Relaxed structures from a DFT study of C on Si's site near the interface of nitrided SiO2 on 4H-SiC(11-20)

They can include metastable forms and reference structures, such as a clean host or a free molecule. Learned potentials proposed many of the starting structures, and made any amorphous part.

A periodic cell (C69H4N12O60Si106, charge +2), relaxed in HSE06:
251
Lattice="10.6618 0 0 0 10.0772 0 0.2082 1.0451 27.3764" pbc="T T T"
C 0.653 8.114 0.498
Si 2.63 0.124 0.593
C 2.716 2.091 0.563
Si 0.972 2.89 0.627
Si 10.076 5.479 0.65
Si 8.016 0.425 0.71
Si 6.25 7.821 0.711
C 6.308 9.695 0.699
Si 6.274 2.856 0.771
Si 4.619 5.263 0.782
N 7.864 2.17 0.899
N 6.24 4.606 0.895
N 0.951 4.675 0.853
N 4.668 7.027 0.909
N 0.936 9.402 0.863
N 10.273 7.337 0.951
C 0.065 2.109 2.103
Si 8.937 2.799 2.146
C 9.006 4.727 2.079
C 7.272 7.182 2.138
C 3.607 9.65 2.114
Si 0.041 0.217 2.195
Si 5.389 0.27 2.19
C 5.363 2.142 2.236
Si 3.599 2.711 2.202
C 3.625 4.61 2.228
Si 7.208 5.292 2.181
Si 3.73 7.77 2.194
Si 9.032 7.869 2.216
C 8.948 9.732 2.162
Si 1.868 5.189 2.251
C 2.038 7.058 2.513
Si 2.732 0.214 3.721
Si 8.065 0.276 3.74
C 2.708 2.102 3.723
C 8.087 2.176 3.727
Si 0.931 2.72 3.726
C 6.325 4.664 3.741
Si 9.845 5.277 3.727
C 9.853 7.185 3.75
Si 6.347 7.808 3.724
C 0.945 9.693 3.729
C 6.289 9.694 3.716
Si 6.29 2.77 3.756
C 0.948 4.61 3.759
Si 4.531 5.246 3.768
C 4.548 7.155 3.772
Si 0.935 7.829 3.801
Si 0.057 0.246 5.294
Si 5.406 0.239 5.274
C 0.058 2.127 5.267
C 5.4 2.131 5.273
Si 3.619 2.738 5.279
Si 8.95 2.765 5.288
C 3.629 4.628 5.283
C 8.96 4.654 5.26
Si 1.852 5.239 5.295
Si 7.184 5.278 5.291
C 1.881 7.143 5.277
C 7.186 7.174 5.267
Si 3.651 7.793 5.299
Si 8.953 7.806 5.294
C 3.624 9.676 5.253
C 8.947 9.692 5.263
C 2.728 2.124 6.808
C 8.06 2.136 6.812
Si 0.953 2.747 6.82
Si 6.283 2.757 6.822
C 0.957 4.636 6.816
C 6.291 4.646 6.813
Si 4.515 5.266 6.83
Si 9.846 5.273 6.818
C 4.522 7.164 6.821
C 9.847 7.17 6.807
Si 0.945 7.801 6.833
Si 6.294 7.798 6.817
C 0.956 9.679 6.81
C 6.286 9.684 6.8
Si 2.734 10.311 6.816
Si 8.061 10.321 6.821
C 5.391 2.131 8.34
C 10.724 2.126 8.344
C 3.62 4.64 8.349
C 8.952 4.642 8.343
C 1.855 7.161 8.329
C 7.184 7.169 8.333
C 3.62 9.681 8.344
C 8.954 9.682 8.343
Si 5.397 10.316 8.348
Si 3.616 2.751 8.365
Si 8.947 2.753 8.364
Si 1.845 5.264 8.36
Si 7.178 5.275 8.359
Si 3.63 7.795 8.364
Si 8.954 7.795 8.357
Si 0.065 10.313 8.373
C 2.722 2.127 9.897
C 8.053 2.13 9.892
Si 0.943 2.745 9.898
Si 6.276 2.757 9.885
C 0.949 4.635 9.882
C 6.284 4.645 9.882
Si 4.511 5.273 9.893
Si 9.834 5.267 9.895
C 4.522 7.17 9.888
C 9.851 7.163 9.869
Si 0.96 7.792 9.886
Si 6.297 7.795 9.879
C 0.957 9.678 9.905
C 6.288 9.682 9.865
Si 2.734 10.31 9.904
Si 8.064 10.314 9.895
C 5.39 2.14 11.404
C 10.711 2.12 11.421
C 3.628 4.649 11.417
C 8.932 4.633 11.428
Si 1.843 5.257 11.421
Si 7.159 5.278 11.432
C 1.863 7.164 11.387
C 7.189 7.174 11.395
Si 3.643 7.792 11.442
Si 8.973 7.793 11.415
C 3.622 9.688 11.437
C 8.95 9.684 11.422
Si 5.409 10.318 11.407
Si 8.928 2.738 11.454
Si 3.601 2.756 11.451
Si 10.726 10.302 11.472
Si 9.849 5.275 12.947
C 9.899 7.162 12.93
C 6.305 9.685 12.937
C 2.673 2.137 13.019
C 8.027 2.12 13.02
Si 0.897 2.71 12.997
Si 6.257 2.763 12.968
C 0.935 4.615 12.955
C 6.272 4.653 13.001
Si 4.487 5.281 12.985
C 4.564 7.164 12.995
Si 1.003 7.784 12.954
Si 6.33 7.79 12.961
Si 2.714 10.331 12.991
Si 8.081 10.293 12.999
C 0.959 9.67 13.061
N 5.225 2.132 14.232
N 2.026 7.094 14.198
N 7.337 7.128 14.244
N 10.579 1.993 14.298
N 3.493 4.617 14.284
N 9.022 9.569 14.322
Si 1.886 5.363 14.391
Si 8.944 7.809 14.414
Si 5.354 10.449 14.362
Si 9.001 2.76 14.52
Si 3.647 2.867 14.458
C 9.004 4.663 14.528
Si 7.246 5.373 14.458
Si 3.595 7.816 14.463
C 3.656 9.68 14.459
Si 10.606 10.322 14.562
H 3.148 10.035 15.364
O 6.341 10.104 15.579
O 0.918 5.158 15.702
O 9.654 7.109 15.715
H 8.419 2.259 15.782
O 6.464 4.937 15.799
Si 9.983 5.502 15.902
O 4.167 7.315 15.89
O 3.14 2.522 15.979
O 0.439 9.893 16.079
O 4.145 4.67 17.098
Si 5.724 5.043 17.218
Si 6.362 10.01 17.166
Si 3.317 3.319 17.401
O 9.527 5.08 17.393
Si 4.61 7.586 17.42
O 5.101 9.112 17.61
O 7.735 9.341 17.619
Si 0.516 9.972 17.72
O 6.373 1.41 17.764
O 5.811 6.557 17.756
O 0.386 1.448 18.103
O 1.885 3.575 18.073
O 6.384 3.991 18.242
O 1.924 9.425 18.301
O 3.39 7.322 18.442
O 4.191 2.505 18.502
O 10.047 9.174 18.574
Si 5.797 2.561 18.707
Si 0.91 2.67 18.994
Si 9.832 5.025 18.978
Si 8.5 9.3 19.031
O 0.398 6.029 19.327
Si 2.718 8.475 19.348
O 10.277 3.535 19.41
O 7.883 8.035 19.82
O 8.58 5.495 19.907
O 8.23 10.592 19.985
O 3.932 9.237 20.098
O 6.255 2.31 20.221
O 1.736 2.169 20.29
O 1.766 7.87 20.513
Si 0.634 6.758 20.751
Si 8.407 6.864 20.776
Si 7.153 1.205 20.982
O 9.878 7.362 21.266
Si 4.524 9.771 21.49
O 6.108 10.137 21.499
Si 2.321 1.821 21.729
O 3.724 1.055 21.787
O 1.013 5.676 21.91
O 7.425 6.659 22.049
O 7.967 1.993 22.155
O 1.2 0.907 22.486
O 2.609 3.14 22.632
O 4.198 8.648 22.626
O 9.608 4.141 22.68
O 6.93 4.269 22.981
Si 8.242 3.314 23.052
Si 10.808 5.144 23.165
Si 6.799 5.849 23.309
O 5.265 6.36 23.613
Si 4.807 7.903 23.907
O 10.204 6.381 23.995
Si 0.944 10.847 24.061
Si 2.278 3.364 24.187
O 6.201 8.623 24.215
O 1.142 4.49 24.257
O 10.044 10.824 24.373
O 8.481 2.849 24.603
O 7.682 6.049 24.68
O 1.655 9.53 24.672
O 1.649 2.013 24.829
O 8.835 8.34 24.916
O 3.558 3.736 25.098
Si 9.09 6.753 25.063
O 7.495 10.576 25.071
Si 8.826 1.396 25.183
O 3.784 8.151 25.199
Si 7.386 8.985 25.199
Si 2.698 9.169 25.82
Si 4.045 3.974 26.604
O 9.596 6.374 26.578
O 3.335 10.454 26.615
O 7.026 8.399 26.664
O 9.176 1.332 26.772
O 5.595 3.469 26.831
H 0.421 3.693 26.766
O 4.113 5.597 26.872
O 1.676 8.529 27.04
H 5.984 11.075 27.176

A periodic cell (C69H4N12O60Si106, charge +2), relaxed in HSE06:
251
Lattice="10.6618 0 0 0 10.0772 0 0.2082 1.0451 27.3764" pbc="T T T"
C 0.616 8.113 0.476
Si 2.618 0.107 0.599
C 2.711 2.083 0.565
Si 0.965 2.884 0.626
Si 10.071 5.478 0.638
Si 8.009 0.418 0.716
Si 6.24 7.814 0.719
C 6.303 9.69 0.703
Si 6.272 2.851 0.774
N 0.936 4.66 0.838
Si 4.616 5.262 0.78
N 7.862 2.163 0.903
N 6.24 4.6 0.894
N 4.668 7.02 0.906
N 10.232 7.341 0.92
N 0.916 9.398 0.852
C 0.064 2.103 2.107
Si 8.939 2.797 2.144
C 9.002 4.723 2.076
C 7.267 7.18 2.145
C 3.603 9.637 2.115
Si 0.042 0.207 2.195
Si 5.378 0.262 2.19
C 5.361 2.136 2.24
Si 3.597 2.714 2.2
C 3.619 4.606 2.221
Si 1.864 5.224 2.223
Si 7.207 5.292 2.177
Si 3.702 7.737 2.205
Si 9.027 7.862 2.212
C 8.944 9.728 2.165
C 2.012 7.051 2.423
Si 2.729 0.208 3.709
Si 8.064 0.273 3.735
C 2.708 2.101 3.725
C 8.086 2.174 3.73
Si 0.934 2.728 3.719
Si 6.289 2.771 3.75
C 0.951 4.615 3.747
C 6.322 4.663 3.741
Si 9.852 5.281 3.714
C 9.861 7.185 3.743
Si 6.34 7.801 3.731
C 0.948 9.678 3.727
C 6.29 9.693 3.72
Si 4.528 5.261 3.754
C 4.565 7.166 3.767
Si 0.977 7.791 3.773
Si 0.066 0.237 5.279
Si 5.404 0.238 5.264
C 0.062 2.124 5.268
C 5.399 2.133 5.276
Si 3.617 2.744 5.268
Si 8.955 2.766 5.279
C 3.628 4.635 5.28
C 8.963 4.654 5.259
Si 1.848 5.26 5.279
Si 7.187 5.282 5.279
C 1.865 7.16 5.3
C 7.201 7.176 5.273
Si 3.645 7.787 5.286
Si 8.967 7.802 5.283
C 3.626 9.676 5.255
C 8.952 9.691 5.264
C 2.732 2.127 6.811
C 8.063 2.136 6.814
Si 0.953 2.751 6.809
Si 6.283 2.759 6.812
C 0.96 4.639 6.816
C 6.294 4.647 6.814
Si 4.513 5.272 6.817
Si 9.847 5.278 6.805
C 4.524 7.167 6.823
C 9.855 7.172 6.811
Si 0.968 7.793 6.825
Si 6.299 7.798 6.806
C 0.96 9.68 6.816
C 6.289 9.685 6.802
Si 2.736 10.312 6.804
Si 8.066 10.321 6.809
C 0.066 2.128 8.348
C 5.395 2.134 8.342
C 8.956 4.643 8.345
Si 7.176 5.279 8.349
C 1.857 7.166 8.35
C 7.187 7.17 8.337
Si 8.963 7.796 8.348
C 3.623 9.684 8.348
C 8.957 9.684 8.345
Si 5.402 10.318 8.339
Si 3.614 2.754 8.357
Si 8.946 2.755 8.357
C 3.624 4.643 8.351
Si 1.842 5.272 8.352
Si 3.634 7.796 8.36
Si 0.073 10.314 8.363
C 2.726 2.13 9.902
C 8.056 2.132 9.896
Si 0.94 2.748 9.896
Si 6.273 2.759 9.881
C 0.955 4.637 9.886
C 6.29 4.647 9.886
Si 4.507 5.277 9.889
Si 9.832 5.27 9.89
C 4.525 7.172 9.896
C 9.855 7.164 9.874
Si 0.973 7.793 9.889
Si 6.305 7.799 9.877
C 0.96 9.68 9.912
C 6.291 9.685 9.868
Si 2.74 10.313 9.9
Si 8.071 10.316 9.89
C 5.394 2.144 11.408
C 10.716 2.124 11.428
C 8.939 4.635 11.433
C 3.633 4.652 11.422
Si 1.839 5.262 11.424
Si 7.158 5.28 11.433
C 1.866 7.166 11.402
C 7.194 7.175 11.4
Si 3.65 7.796 11.449
Si 8.983 7.796 11.419
C 3.624 9.691 11.444
C 8.956 9.685 11.424
Si 5.415 10.322 11.408
Si 8.926 2.74 11.455
Si 3.598 2.76 11.452
Si 10.734 10.306 11.475
C 9.907 7.164 12.937
C 6.31 9.687 12.939
C 2.678 2.141 13.024
C 8.031 2.122 13.025
Si 0.897 2.713 13.004
Si 6.257 2.765 12.971
C 0.942 4.619 12.964
C 6.278 4.656 13.005
Si 4.488 5.285 12.991
Si 9.849 5.277 12.953
C 4.569 7.167 13.004
Si 1.014 7.787 12.969
Si 6.337 7.794 12.968
Si 2.721 10.336 12.998
Si 8.087 10.296 13.004
C 0.963 9.673 13.069
N 5.229 2.134 14.236
N 2.034 7.099 14.214
N 7.345 7.13 14.25
N 10.582 1.996 14.306
N 3.496 4.62 14.289
N 9.031 9.569 14.323
Si 1.891 5.368 14.403
Si 8.95 7.81 14.428
Si 5.362 10.452 14.37
Si 9.003 2.762 14.528
Si 3.651 2.871 14.467
C 9.008 4.665 14.535
Si 7.249 5.374 14.466
Si 3.603 7.819 14.478
C 3.663 9.684 14.466
Si 10.615 10.326 14.576
H 3.162 10.038 15.377
O 6.352 10.1 15.58
O 0.921 5.158 15.709
O 9.661 7.109 15.724
H 8.419 2.257 15.787
O 6.465 4.941 15.804
Si 9.986 5.501 15.916
O 4.18 7.319 15.899
O 3.142 2.525 15.983
O 0.441 9.895 16.088
O 4.149 4.672 17.098
Si 5.727 5.044 17.227
Si 6.372 10.014 17.171
Si 3.319 3.323 17.409
O 9.524 5.076 17.399
Si 4.617 7.59 17.434
O 5.109 9.117 17.612
O 7.745 9.348 17.619
Si 0.521 9.975 17.734
O 6.374 1.419 17.752
O 5.817 6.559 17.763
O 0.394 1.453 18.104
O 1.884 3.581 18.07
O 6.386 3.991 18.247
O 1.93 9.424 18.303
O 3.394 7.326 18.447
O 4.194 2.506 18.502
O 10.049 9.177 18.581
Si 5.8 2.56 18.712
Si 0.917 2.675 19
Si 9.831 5.026 18.988
Si 8.501 9.298 19.039
O 0.394 6.034 19.326
O 10.279 3.535 19.411
Si 2.721 8.476 19.359
O 7.878 8.029 19.811
O 8.576 5.494 19.91
O 8.225 10.588 19.989
O 3.936 9.237 20.103
O 6.255 2.302 20.221
O 1.754 2.178 20.285
O 1.762 7.871 20.514
Si 0.627 6.761 20.755
Si 8.399 6.863 20.781
Si 7.151 1.201 20.994
O 9.871 7.37 21.259
Si 4.519 9.767 21.504
O 6.104 10.135 21.506
Si 2.32 1.83 21.735
O 3.716 1.05 21.793
O 1.002 5.674 21.906
O 7.413 6.658 22.046
O 7.968 1.992 22.156
O 1.178 0.93 22.473
O 2.615 3.148 22.633
O 4.194 8.638 22.628
O 9.61 4.133 22.68
O 6.929 4.267 22.97
Si 8.241 3.313 23.058
Si 10.804 5.142 23.169
Si 6.789 5.844 23.31
O 5.254 6.352 23.607
Si 4.792 7.893 23.919
O 10.19 6.379 23.985
Si 0.937 10.854 24.052
Si 2.281 3.369 24.191
O 6.184 8.614 24.232
O 1.149 4.5 24.254
O 10.039 10.822 24.373
O 8.475 2.846 24.605
O 1.673 9.539 24.628
O 7.673 6.041 24.675
O 1.639 2.019 24.82
O 8.822 8.333 24.902
O 3.561 3.729 25.1
Si 9.079 6.747 25.062
O 7.488 10.571 25.057
Si 8.819 1.39 25.186
O 3.759 8.135 25.197
Si 7.378 8.981 25.205
Si 2.675 9.164 25.811
Si 4.043 3.966 26.611
O 9.582 6.357 26.569
O 3.318 10.44 26.614
O 7.037 8.401 26.673
O 9.163 1.324 26.771
O 5.594 3.459 26.835
H 0.416 3.655 26.769
O 4.116 5.589 26.868
O 1.612 8.538 26.989
H 5.977 11.07 27.182

A periodic cell (C137H8N24O120Si213, charge +1, net moment 1 μB), relaxed in HSE06:
502
Lattice="10.6618 10.0772 0 -10.6618 10.0772 0 0.2082 1.0451 27.3764" pbc="T T T"
C 0.609 8.115 0.489
Si -8.024 10.245 0.61
Si 2.611 10.189 0.617
C -7.928 12.209 0.579
C 2.695 12.161 0.575
Si 0.937 12.952 0.643
Si 0.973 2.894 0.651
Si -0.586 5.476 0.665
Si -4.452 7.818 0.707
C -4.363 9.691 0.708
C 6.302 9.69 0.72
Si -2.664 10.494 0.73
Si 8.019 10.486 0.739
Si -0.719 15.468 0.68
Si 4.606 5.276 0.803
Si 6.223 7.814 0.751
Si -4.397 12.933 0.8
Si 6.264 12.928 0.786
Si 4.596 15.35 0.786
Si 0.943 17.921 0.78
N -4.439 4.602 0.897
N 0.941 4.675 0.859
N -6.013 7.025 0.917
N 4.642 7.033 0.92
N -0.439 7.343 0.925
N 0.908 9.398 0.864
N -9.65 9.605 0.864
N -2.812 12.232 0.922
N 7.855 12.239 0.914
N -4.438 14.681 0.919
N 0.867 14.708 0.855
N -0.641 17.213 0.914
C 0.053 2.14 2.131
C -1.673 4.732 2.084
C -3.41 7.184 2.13
C 3.595 9.642 2.128
C -7.038 9.654 2.133
C 0.045 12.171 2.127
C -1.718 14.739 2.131
Si 0.083 0.243 2.176
Si -1.728 2.805 2.157
C 3.615 4.619 2.242
Si 1.86 5.233 2.249
Si -3.47 5.297 2.18
C 7.221 7.168 2.182
Si -7.003 7.746 2.209
Si 3.689 7.743 2.228
Si -1.65 7.861 2.222
C -1.728 9.725 2.176
C 8.97 9.705 2.161
Si -5.284 10.336 2.212
Si 0.03 10.282 2.216
Si 5.372 10.344 2.204
C 5.343 12.222 2.247
Si -7.066 12.806 2.217
Si -1.752 12.849 2.187
Si 3.577 12.808 2.21
C 3.582 14.706 2.22
Si 1.818 15.344 2.202
Si -3.487 15.357 2.22
C 1.886 17.224 2.22
Si -1.667 17.877 2.194
C -5.305 12.215 2.259
C 1.999 7.062 2.438
Si 0.924 2.74 3.735
C -4.356 4.668 3.742
Si -0.822 5.285 3.728
Si -4.347 7.799 3.731
C -9.719 9.687 3.742
C -4.375 9.689 3.736
C 0.94 9.68 3.74
C 6.287 9.696 3.727
Si -7.938 10.289 3.717
Si 2.719 10.293 3.724
Si 8.076 10.337 3.73
C -7.963 12.188 3.735
C 2.695 12.186 3.732
C 8.078 12.249 3.734
Si 0.923 12.82 3.726
C 0.939 14.712 3.744
Si -0.832 15.358 3.731
C 0.942 4.627 3.765
Si 4.513 5.267 3.781
C -6.127 7.171 3.76
C -0.814 7.188 3.751
C 4.547 7.172 3.788
Si 0.965 7.794 3.791
Si 6.322 7.801 3.753
Si -2.609 10.34 3.759
C -2.595 12.232 3.76
Si -4.387 12.844 3.776
Si 6.281 12.85 3.758
C -4.364 14.735 3.774
Si 4.506 15.347 3.756
C -0.819 17.259 3.756
Si 0.968 17.869 3.755
Si 0.064 0.236 5.286
C 0.053 2.127 5.278
Si -1.716 2.764 5.287
C 3.612 4.638 5.298
C -1.713 4.655 5.264
Si -3.488 5.283 5.285
Si 1.837 5.266 5.299
C -3.476 7.177 5.271
C 1.852 7.167 5.314
C 7.19 7.178 5.288
Si -7.031 7.792 5.289
Si -1.708 7.801 5.294
Si 3.632 7.793 5.303
C -7.044 9.681 5.266
C -1.715 9.689 5.279
C 3.618 9.683 5.263
C 8.946 9.693 5.272
Si -5.269 10.314 5.28
Si 0.058 10.32 5.294
Si 5.4 10.319 5.274
C -5.277 12.208 5.293
C 0.053 12.208 5.275
C 5.39 12.214 5.281
Si -7.058 12.824 5.283
Si -1.719 12.842 5.298
Si 3.608 12.827 5.277
C -1.713 14.729 5.276
C 3.615 14.715 5.283
Si 1.836 15.346 5.282
Si -3.486 15.36 5.302
C 1.853 17.244 5.283
Si -1.7 17.879 5.29
Si 0.944 2.752 6.819
C 0.947 4.642 6.826
C -4.38 4.65 6.817
Si -0.824 5.279 6.816
Si 4.505 5.275 6.833
C -6.149 7.171 6.824
C -0.818 7.174 6.818
C 4.514 7.172 6.833
Si -4.376 7.798 6.812
Si 0.956 7.796 6.837
Si 6.289 7.8 6.819
C -9.71 9.682 6.824
C -4.38 9.686 6.812
C 0.951 9.685 6.824
C 6.281 9.688 6.809
Si -7.936 10.313 6.815
Si -2.606 10.321 6.825
Si 2.727 10.317 6.816
Si 8.059 10.321 6.816
C -7.942 12.207 6.82
C -2.61 12.214 6.828
C 2.722 12.209 6.816
C 8.053 12.216 6.819
Si -4.387 12.837 6.828
Si 0.947 12.834 6.817
Si 6.276 12.839 6.82
C -4.381 14.726 6.829
C 0.95 14.721 6.818
Si -0.822 15.358 6.818
Si 4.504 15.352 6.822
C -0.814 17.252 6.819
Si 0.961 17.871 6.82
C -1.718 4.645 8.349
C -3.484 7.174 8.339
C 7.18 7.174 8.345
Si -5.271 10.319 8.349
Si 5.392 10.321 8.346
C 5.385 12.214 8.346
C 1.849 17.248 8.347
C 0.055 2.13 8.353
Si -1.72 2.756 8.362
C 3.611 4.646 8.36
Si -3.492 5.281 8.355
Si 1.835 5.275 8.361
C 1.847 7.171 8.356
Si -7.04 7.796 8.361
Si -1.711 7.796 8.354
Si 3.622 7.797 8.367
C -7.047 9.686 8.354
C -1.713 9.686 8.354
C 3.615 9.688 8.353
C 8.949 9.686 8.35
Si 0.062 10.318 8.371
C -5.278 12.212 8.352
C 0.056 12.209 8.352
Si -7.054 12.833 8.364
Si -1.72 12.836 8.367
Si 3.61 12.835 8.362
C -1.716 14.724 8.353
C 3.613 14.724 8.353
Si -3.49 15.359 8.361
Si 1.838 15.354 8.355
Si -1.707 17.874 8.353
Si 0.063 20.391 8.368
Si 0.936 2.75 9.897
C 0.942 4.64 9.889
C -4.384 4.651 9.887
Si -0.834 5.272 9.893
Si 4.504 5.279 9.893
C -6.144 7.176 9.895
C -0.816 7.168 9.879
C 4.518 7.176 9.898
Si -4.37 7.799 9.878
Si 0.961 7.793 9.889
Si 6.293 7.8 9.879
C -9.71 9.682 9.914
C -4.378 9.687 9.873
C 0.952 9.683 9.915
C 6.283 9.688 9.871
Si -7.934 10.314 9.903
Si -2.602 10.318 9.895
Si 2.727 10.316 9.902
Si 8.06 10.318 9.891
C -7.947 12.209 9.905
C -2.615 12.212 9.902
C 2.716 12.211 9.903
C 8.046 12.212 9.898
Si -4.391 12.839 9.886
Si 0.937 12.83 9.897
Si 6.27 12.839 9.882
C -4.384 14.727 9.891
C 0.944 14.718 9.887
Si -0.832 15.351 9.894
Si 4.504 15.357 9.889
C -0.814 17.246 9.879
Si 0.963 17.87 9.883
C 0.044 2.126 11.427
C -1.736 4.638 11.432
C 3.622 4.654 11.423
Si -3.508 5.284 11.429
Si 1.837 5.265 11.42
C -3.478 7.18 11.402
C 1.857 7.172 11.403
C 7.185 7.181 11.402
Si -7.025 7.797 11.441
Si -1.692 7.797 11.414
Si 3.637 7.797 11.441
C -7.045 9.694 11.444
C -1.716 9.689 11.431
C 3.617 9.694 11.443
C 8.945 9.69 11.427
Si -5.258 10.322 11.407
Si 5.403 10.323 11.404
C -5.277 12.223 11.412
C 0.045 12.204 11.428
C 5.384 12.224 11.409
Si -7.066 12.839 11.448
Si 3.596 12.841 11.447
C -1.734 14.716 11.434
C 3.623 14.732 11.422
Si 1.838 15.343 11.419
Si -3.506 15.362 11.43
C 1.857 17.25 11.401
Si -1.691 17.875 11.413
Si -1.74 2.744 11.451
Si 0.06 10.307 11.47
Si -1.738 12.822 11.454
Si 0.06 20.383 11.468
Si -0.816 5.282 12.943
C -0.766 7.168 12.938
C -4.361 9.691 12.942
C 6.299 9.692 12.939
Si -0.815 15.36 12.945
C -0.765 17.246 12.938
Si 0.891 2.717 12.995
C 0.932 4.622 12.959
Si 4.484 5.288 12.983
C -6.102 7.17 13.004
C 4.561 7.17 13
Si -4.336 7.795 12.961
Si 1.002 7.787 12.957
Si 6.326 7.796 12.958
Si -7.952 10.336 12.99
Si -2.584 10.297 13
Si 2.71 10.336 12.989
Si 8.076 10.298 12.995
C -7.994 12.22 13.023
C -2.639 12.202 13.026
C 2.667 12.22 13.023
C 8.02 12.203 13.023
Si -4.409 12.845 12.967
Si 0.892 12.795 12.996
Si 6.251 12.846 12.965
C -4.393 14.736 13.003
C 0.932 14.699 12.96
C 6.267 14.737 13.004
Si 4.482 15.365 12.984
Si 1.002 17.865 12.955
C 0.956 9.676 13.067
C 0.955 19.753 13.067
N 2.021 7.102 14.214
N -5.439 12.215 14.237
N 5.22 12.217 14.235
N -3.33 17.214 14.249
N 2.02 17.18 14.215
N -0.088 2.001 14.302
N 3.491 4.623 14.289
N -3.33 7.134 14.252
N -1.644 9.575 14.332
N 9.014 9.577 14.326
N -0.086 12.077 14.305
N 3.489 14.701 14.291
Si 1.884 5.37 14.388
Si -1.72 7.813 14.414
Si -5.312 10.454 14.359
Si 5.348 10.457 14.355
Si 1.881 15.449 14.392
Si -3.417 15.46 14.449
Si -1.721 17.894 14.411
Si -1.667 2.765 14.516
C -1.661 4.668 14.528
Si -3.418 5.379 14.453
Si -7.072 7.821 14.466
Si 3.591 7.821 14.459
C -7.01 9.686 14.463
C 3.653 9.686 14.461
Si -1.665 12.843 14.519
Si -7.018 12.95 14.452
Si 3.642 12.951 14.454
C -1.662 14.747 14.531
Si -0.059 10.328 14.558
Si -0.064 20.407 14.553
H -7.518 10.043 15.368
H 3.143 10.042 15.366
O -4.327 10.111 15.581
O 6.335 10.12 15.578
O 0.919 5.16 15.703
O -1.014 7.11 15.722
O 0.914 15.24 15.707
O -1.016 17.194 15.721
O -4.194 4.94 15.802
H -2.242 12.349 15.787
H 8.417 12.347 15.783
O -4.201 15.028 15.793
Si -0.679 5.504 15.895
O -6.499 7.329 15.902
O 4.171 7.325 15.89
Si -0.684 15.587 15.9
O -7.516 12.606 15.979
O 3.141 12.606 15.982
O 0.444 9.906 16.081
O 0.424 19.989 16.08
O 4.148 4.685 17.102
O 4.149 14.755 17.105
Si -4.289 10.015 17.164
Si 6.363 10.021 17.16
Si -4.935 15.136 17.209
Si 5.729 15.126 17.217
O -1.117 5.071 17.39
Si -6.045 7.593 17.426
Si 4.614 7.599 17.415
Si -7.334 13.405 17.394
Si 3.322 13.403 17.4
O -1.134 15.167 17.396
O -5.545 9.116 17.622
O 5.101 9.126 17.609
O -2.914 9.345 17.611
O 7.731 9.34 17.608
Si 0.527 9.985 17.717
Si 0.509 20.052 17.714
O -4.844 6.562 17.758
O 5.814 6.571 17.756
O -4.272 11.492 17.764
O 6.382 11.494 17.769
O 0.406 1.444 18.132
O 1.897 3.579 18.069
O 0.39 11.535 18.111
O 1.892 13.66 18.077
O -4.266 14.082 18.226
O 6.387 14.075 18.245
O -8.749 9.399 18.271
O 1.941 9.449 18.301
O 3.397 7.339 18.442
O -6.452 12.592 18.491
O 4.198 12.587 18.5
O 3.408 17.403 18.463
O -0.601 9.178 18.568
O -0.623 19.254 18.568
Si 5.803 12.645 18.71
Si -4.847 12.653 18.695
Si 0.941 2.674 19.008
Si -0.796 5.03 18.969
Si -2.149 9.304 19.023
Si 8.492 9.297 19.022
Si 0.918 12.758 19
Si -0.827 15.114 18.979
O 0.43 6.039 19.312
Si -7.952 8.483 19.344
Si 2.738 8.499 19.348
O 0.398 16.118 19.333
O -0.353 3.544 19.419
O -0.379 13.624 19.41
O -2.767 8.04 19.813
O -2.79 18.111 19.809
O -2.05 5.504 19.887
O -2.08 15.579 19.908
O -2.415 10.604 19.965
O 8.223 10.591 19.968
O -6.763 9.3 20.067
O 3.955 9.25 20.1
O -4.377 12.422 20.206
O 6.263 12.396 20.223
O -8.868 12.272 20.291
O 1.746 12.262 20.294
O 1.782 7.893 20.505
O 1.762 17.956 20.513
Si 0.657 6.773 20.737
Si -2.229 6.866 20.763
Si 0.625 16.848 20.76
Si -2.265 16.947 20.778
Si -3.494 11.298 20.96
Si 7.168 11.292 20.982
O -0.76 7.385 21.237
O -0.795 17.461 21.257
O -4.556 10.16 21.436
Si -6.134 9.779 21.466
Si 4.533 9.783 21.503
O 6.116 10.157 21.509
Si 2.321 11.912 21.741
O -6.949 11.113 21.837
O 3.72 11.138 21.785
Si -8.328 11.927 21.754
O 1.036 5.698 21.895
O 0.991 15.766 21.917
O -3.19 6.625 22.032
O -3.255 16.737 22.038
O -2.684 12.063 22.143
O 8.02 12.073 22.123
O -6.369 8.588 22.535
O 1.187 11.006 22.482
O -9.505 11.074 22.483
O 4.211 8.659 22.63
O -8.007 13.246 22.644
O 2.62 13.228 22.639
O -0.997 4.146 22.681
O -1.047 14.19 22.666
O -3.738 14.339 22.927
Si -2.425 13.387 23.045
O 7 14.321 22.997
Si -2.348 3.292 23.056
Si 0.184 5.172 23.168
Si 0.131 15.211 23.175
Si -3.803 5.827 23.311
Si -3.892 15.913 23.292
O -5.337 6.332 23.583
O 5.235 6.355 23.576
Si -5.728 7.904 23.841
Si 4.797 7.899 23.922
O -0.436 6.415 23.976
O -0.517 16.417 24
O -4.282 8.57 24.056
Si -9.649 10.858 24.075
Si 0.938 10.859 24.063
Si 2.312 3.4 24.204
O 6.2 8.592 24.239
Si 2.287 13.451 24.2
O 1.204 4.557 24.25
O 1.148 14.573 24.25
O -0.623 10.848 24.375
O -8.757 9.608 24.531
O 10.13 10.716 24.454
O 1.665 9.541 24.641
O -2.207 12.929 24.595
O 8.581 12.857 24.574
O -2.925 6.047 24.673
O -3.033 16.078 24.667
O 1.648 12.098 24.823
O -9.03 12.152 24.829
O -1.772 8.349 24.999
O 7.548 10.527 25.031
O -1.845 18.333 24.975
Si -1.528 6.756 25.086
O -6.659 8.24 25.135
O -3.167 10.571 25.053
O -7.071 13.833 25.111
O 3.564 13.809 25.107
Si -1.617 16.741 25.11
O 3.756 8.149 25.19
Si 7.389 8.946 25.234
Si -3.247 8.977 25.19
Si 8.887 11.406 25.199
Si -1.849 11.481 25.195
Si -7.817 9.187 25.77
Si 2.67 9.168 25.828
O -1.041 6.328 26.578
O -3.721 8.411 26.622
O 3.308 10.448 26.622
O -7.27 10.496 26.624
Si 4.031 14.046 26.629
Si -6.612 14.074 26.635
O -1.164 16.238 26.585
O 6.989 8.398 26.693
H 0.431 3.674 26.787
O -1.509 11.414 26.776
O 9.158 11.401 26.786
O 5.583 13.535 26.844
O -5.062 13.557 26.847
H 0.405 13.683 26.784
O 1.89 18.457 26.798
O 4.124 5.623 26.87
O 4.104 15.667 26.871
O 1.609 8.539 26.998
H -4.7 11.087 27.2
H 5.981 11.067 27.195
